Relaxed structures: Li2HgBr4

In Li2HgBr4 at 0.5 GPa, every Br atom was replaced by Cl or I. Each began in the structure of Li2HgBr4, and the atoms and the lattice relaxed at 0.5 GPa within its symmetry.

Li2HgBr4 (I-42m), at 0.5 GPa, relaxed in PBEsol+D3(BJ) (our DFT code):
{"group": "I-42m", "cell": {"a": 5.645, "c": 11.176}, "sites": [["Br", "8i", 0.2221, 0.2221, 0.6242], ["Hg", "2a", 0, 0, 0], ["Li", "4d", 0, 0.5, 0.25]]}

Li2HgBr4 (I-42m), at 0.5 GPa, relaxed in r2SCAN+rVV10 (our DFT code):
{"group": "I-42m", "cell": {"a": 5.768, "c": 11.412}, "sites": [["Br", "8i", 0.2283, 0.2283, 0.6259], ["Hg", "2a", 0, 0, 0], ["Li", "4d", 0, 0.5, 0.25]]}

Li2HgBr4 (I-42m), at 0.5 GPa, relaxed in WC (SIESTA):
{"group": "I-42m", "cell": {"a": 5.839, "c": 10.729}, "sites": [["Br", "8i", 0.2221, 0.2221, 0.6212], ["Hg", "2a", 0, 0, 0], ["Li", "4d", 0, 0.5, 0.25]]}

Li2HgCl4 (I-42m), at 0.5 GPa, relaxed in r2SCAN (our DFT code):
{"group": "I-42m", "cell": {"a": 5.464, "c": 11.227}, "sites": [["Cl", "8i", 0.2357, 0.2357, 0.6312], ["Hg", "2a", 0, 0, 0], ["Li", "4d", 0, 0.5, 0.25]]}

Li2HgCl4 (I-42m), at 0.5 GPa, relaxed in PBEsol (VASP):
{"group": "I-42m", "cell": {"a": 5.447, "c": 11.047}, "sites": [["Cl", "8i", 0.234, 0.234, 0.6302], ["Hg", "2a", 0, 0, 0], ["Li", "4d", 0, 0.5, 0.25]]}

Li2HgCl4 (I-42m), at 0.5 GPa, relaxed in r2SCAN+rVV10 (our DFT code):
{"group": "I-42m", "cell": {"a": 5.403, "c": 11.04}, "sites": [["Cl", "8i", 0.2298, 0.2298, 0.6295], ["Hg", "2a", 0, 0, 0], ["Li", "4d", 0, 0.5, 0.25]]}

Li2HgI4 (I-42m), at 0.5 GPa, relaxed in r2SCAN (our DFT code):
{"group": "I-42m", "cell": {"a": 6.354, "c": 12.434}, "sites": [["Hg", "2a", 0, 0, 0], ["I", "8i", 0.236, 0.236, 0.6241], ["Li", "4d", 0, 0.5, 0.25]]}

Li2HgI4 (I-42m), at 0.5 GPa, relaxed in PBEsol (VASP):
{"group": "I-42m", "cell": {"a": 6.218, "c": 12.313}, "sites": [["Hg", "2a", 0, 0, 0], ["I", "8i", 0.2303, 0.2303, 0.6223], ["Li", "4d", 0, 0.5, 0.25]]}

Li2HgI4 (I-42m), at 0.5 GPa, relaxed in PBEsol+D3(BJ) (our DFT code):
{"group": "I-42m", "cell": {"a": 6.048, "c": 12.071}, "sites": [["Hg", "2a", 0, 0, 0], ["I", "8i", 0.2227, 0.2227, 0.6213], ["Li", "4d", 0, 0.5, 0.25]]}

Li2HgI4 (I-42m), at 0.5 GPa, relaxed in r2SCAN+rVV10 (our DFT code):
{"group": "I-42m", "cell": {"a": 6.251, "c": 12.32}, "sites": [["Hg", "2a", 0, 0, 0], ["I", "8i", 0.2309, 0.2309, 0.6229], ["Li", "4d", 0, 0.5, 0.25]]}

Li2HgI4 (I-42m), at 0.5 GPa, relaxed in WC (SIESTA):
{"group": "I-42m", "cell": {"a": 6.157, "c": 12.179}, "sites": [["Hg", "2a", 0, 0, 0], ["I", "8i", 0.2238, 0.2238, 0.618], ["Li", "4d", 0, 0.5, 0.25]]}
